Monoclinic RbPS2 from first principles

This crystal was modelled from RbAsS2 (Cc; itself a constructed crystal) by replacing As by P.

How was it computed?
HSE06: hybrid DFT (our DFT code), gave the structure
r2SCAN: meta-GGA DFT (our DFT code), relaxed for itself
MACE-MPA-0: machine-learned potential, relaxed for itself
MS2: meta-GGA DFT (VASP), at the HSE06 geometry

Computing times, on virtual CPUs of a shared AMD EPYC server
Method | k-points | One run
HSE06 (our DFT code) | 4×4×5 | 67 s on 2 CPUs
r2SCAN (our DFT code) | 4×4×5 | 48 s on 1 CPU
MS2 (VASP) | 4×4×5 | not given
Hartree-Fock (our DFT code) | 3×3×3 | 2.7 min on 1 CPU
MACE-MPA-0 | n/a | under 1 s on 1 CPU
One run is the wall time to compute the 8-atom cell from scratch, at fixed geometry with those k-points, plus any analysis of its bands, orbitals and charges, which differs between methods. Semilocal runs correct the energies, forces and stresses of Hartree-Fock (our DFT code) for a coarse k-mesh, and a single run's time leaves them out.

The formation energy's elemental references include orthorhombic P and the S8 molecule.

Where are the atoms?
The crystal is monoclinic (Cc). Its primitive cell in extended XYZ format, in Å:
8
Lattice="7.0315 -3.0061 3.3585 7.0315 -3.0061 -3.3585 -1.1972 5.8894 0" pbc="T T T"
S 7.196 -0.346 1.381
S 7.794 -3.29 -1.381
S 10.153 -1.994 0.761
S 9.554 0.951 -0.761
P 9.188 -0.085 1.166
P 9.787 -3.03 -1.166
Rb 5.61 2.408 1.842
Rb 6.208 -0.537 -1.842

Rb has 7 S at 3.19 to 3.82 Å; P has 3 S at 2.02 to 2.22 Å.

What is known of its stability?
At 0 K, HSE06 finds no imaginary vibration at the zone centre, though Hartree-Fock in our DFT code finds a vibration that is very soft or unstable.

What does the calculation predict?
Method | Band gap (eV) | Formation energy (eV/atom) | Volume per atom (Å³)
HSE06 | 2.74 | −0.714 | 31.75
r2SCAN | 2.05 | −0.792 | 30.80
MACE-MPA-0 | n/a | −0.674 | 32.00
MS2 | 2.38 | n/a | n/a

Hartree-Fock typically makes a semiconductor's gap 5.9 eV too wide. Hartree-Fock in our DFT code disagrees on the band gap, giving 8.82 eV.